Relaxed point defects in TaN (P-6m2)

Each is one defect in a periodic cell, named by the atoms that it adds and removes. Nearby atoms may have rearranged, and its site needn't be the most stable one. Unless it was free, the lattice is the bulk crystal's, which may come from another functional.

One interstitial He atom (HeN8Ta8), relaxed in r2SCAN with the lattice free:
17
Lattice="0 0 -5.7766 -2.9734 -5.1502 0 -5.9469 0 0" pbc="T T T"
He -7.467 -4.313 -4.33
N -5.877 -3.395 -4.33
N -3.109 -3.395 -4.33
N -4.493 -0.997 -4.33
N -1.52 -0.879 -4.33
Ta -4.493 -2.596 -2.883
Ta -1.52 -2.577 -2.877
Ta -2.99 -0.03 -2.877
Ta -0.05 -0.03 -2.877
N -5.975 -3.451 -1.441
N -3.011 -3.451 -1.441
N -4.493 -0.885 -1.441
N -1.52 -0.879 -1.441
Ta -4.493 -2.596 0
Ta -1.52 -2.577 -0.006
Ta -2.99 -0.03 -0.006
Ta -0.05 -0.03 -0.006
